Relaxed surfaces of SmPtAl (Pnma)

Miller indices refer to the conventional cell with roughly a = 7.1 Å, b = 4.4 Å, c = 7.8 Å. A slab's termination, or an adsorbate's site, needn't be the most stable one. Unless it was free, the lattice is the bulk crystal's, which may come from another functional.

A (101) slab (8 Al, 8 Pt and 8 Sm atoms), relaxed in r2SCAN:
24
Lattice="4.4639 0 0 0 10.4811 0 0 0 24.3253" pbc="T T F"
Sm 3.348 9.827 7.796
Sm 1.116 4.848 8.028
Pt 1.116 7.718 8.096
Al 3.348 2.521 8.503
Pt 1.116 1.179 8.929
Al 3.348 7.003 9.062
Pt 3.348 4.577 10.009
Al 1.116 9.267 10.02
Al 1.116 3.169 10.647
Sm 3.348 0.906 11.046
Pt 3.348 8.502 11.252
Sm 1.116 6.419 11.367
Sm 3.348 4.062 12.958
Pt 1.116 1.979 13.073
Sm 1.116 9.575 13.279
Al 3.348 7.312 13.678
Al 3.348 1.214 14.306
Pt 1.116 5.904 14.316
Al 1.116 3.478 15.263
Pt 3.348 9.302 15.396
Al 1.116 7.96 15.823
Pt 3.348 2.763 16.23
Sm 3.348 5.634 16.298
Sm 1.116 0.654 16.529

A (210) slab (16 Al, 16 Pt and 16 Sm atoms), relaxed in r2SCAN:
48
Lattice="7.7557 0 0 0 11.3757 0 0 0 25.4662" pbc="T T F"
Sm 1.472 5.13 8.049
Sm 2.406 10.818 8.049
Pt 2.881 2.613 8.093
Pt 0.997 8.301 8.093
Al 0.483 1.97 8.586
Al 3.395 7.658 8.586
Al 4.5 4.6 8.676
Al 7.133 10.288 8.676
Sm 5.291 1.485 9.111
Sm 6.343 7.173 9.111
Pt 6.914 4.057 9.425
Pt 4.719 9.745 9.425
Pt 0.911 0.323 10.51
Pt 2.967 6.011 10.51
Sm 2.491 2.931 10.866
Sm 1.386 8.618 10.866
Al 0.515 5.421 11.205
Al 3.363 11.109 11.205
Al 7.243 2.429 11.442
Al 4.391 8.117 11.442
Sm 5.309 4.955 11.887
Sm 6.325 10.643 11.887
Pt 4.749 1.818 12.182
Pt 6.885 7.506 12.182
Pt 0.871 3.869 13.285
Pt 3.007 9.557 13.285
Sm 1.431 0.733 13.579
Sm 2.447 6.421 13.579
Al 3.365 3.259 14.024
Al 0.513 8.946 14.024
Al 4.393 0.267 14.262
Al 7.241 5.955 14.262
Sm 6.369 2.757 14.6
Sm 5.264 8.445 14.6
Pt 4.789 5.365 14.956
Pt 6.844 11.052 14.956
Pt 3.036 1.631 16.041
Pt 0.842 7.319 16.041
Sm 1.413 4.203 16.355
Sm 2.465 9.891 16.355
Al 0.623 1.088 16.79
Al 3.255 6.776 16.79
Al 4.361 3.718 16.88
Al 7.273 9.405 16.88
Sm 5.35 0.558 17.417
Pt 6.758 3.075 17.373
Sm 6.284 6.246 17.417
Pt 4.875 8.763 17.373

A (100) slab (8 Al, 8 Pt and 8 Sm atoms), relaxed in r2SCAN:
24
Lattice="4.4639 0 0 0 7.7557 0 0 0 29.1298" pbc="T T F"
Sm 1.116 6.351 7.909
Al 1.116 3.314 8.681
Pt 3.348 4.846 9.042
Pt 1.116 0.875 9.569
Al 3.348 7.266 9.991
Sm 3.348 2.47 10.747
Sm 1.116 5.305 11.275
Al 1.116 0.53 12.092
Pt 3.348 6.881 12.573
Pt 1.116 3.004 13.016
Al 3.348 4.39 13.548
Sm 3.348 1.41 14.335
Sm 1.116 6.346 14.795
Al 1.116 3.366 15.582
Pt 3.348 4.752 16.114
Pt 1.116 0.875 16.557
Al 3.348 7.226 17.038
Sm 3.348 2.451 17.855
Sm 1.116 5.285 18.383
Al 1.116 0.489 19.139
Pt 3.348 6.881 19.56
Pt 1.116 2.909 20.088
Al 3.348 4.441 20.449
Sm 3.348 1.405 21.221

A (112) slab (16 Al, 16 Pt and 16 Sm atoms), relaxed in r2SCAN:
48
Lattice="8.3444 0 0 -3.5684 10.8188 0 0 0 24.9869" pbc="T T F"
Al 1.491 7.601 7.903
Sm 5.018 4.8 8.032
Pt 2.722 2.899 8.087
Sm 3.633 10.012 8.146
Pt -0.248 5.733 8.165
Al 2.263 0.404 8.432
Al 4.918 1.597 8.421
Sm -0.283 2.826 8.65
Sm -1.658 8.042 8.77
Pt 0.788 9.912 9.027
Al 2.004 5.11 9.145
Pt 3.717 7.21 9.055
Pt 0.441 0.347 10.332
Al -0.961 5.308 10.495
Pt 5.789 3.253 10.616
Sm 2.785 2.372 10.795
Sm 1.351 7.575 10.995
Al 4.5 8.701 11.019
Al -0.908 9.977 11.121
Sm 5.819 0.27 11.284
Sm 4.302 5.535 11.609
Pt 1.245 4.677 11.738
Al -0.358 2.544 11.838
Pt -1.699 7.48 11.793
Al 5.134 2.715 13.149
Pt 3.531 0.582 13.249
Pt 2.907 8.597 13.194
Sm -3.094 10.543 13.378
Sm -1.043 4.989 13.703
Al 2.115 6.1 13.866
Al 5.052 7.377 13.968
Sm -0.143 8.503 13.992
Sm 1.991 2.887 14.192
Pt 7.331 2.006 14.371
Al 2.168 10.77 14.492
Pt 4.335 4.912 14.655
Al 2.772 0.149 15.842
Pt -2.51 8.868 15.932
Pt 0.42 6.166 15.96
Sm 2.866 8.036 16.217
Sm 5.059 2.433 16.337
Al -0.142 3.662 16.566
Al 2.513 4.855 16.555
Sm 5.919 6.065 16.841
Pt 1.456 10.345 16.822
Pt 2.054 2.36 16.9
Sm 8.103 0.459 16.955
Al -0.283 8.477 17.083
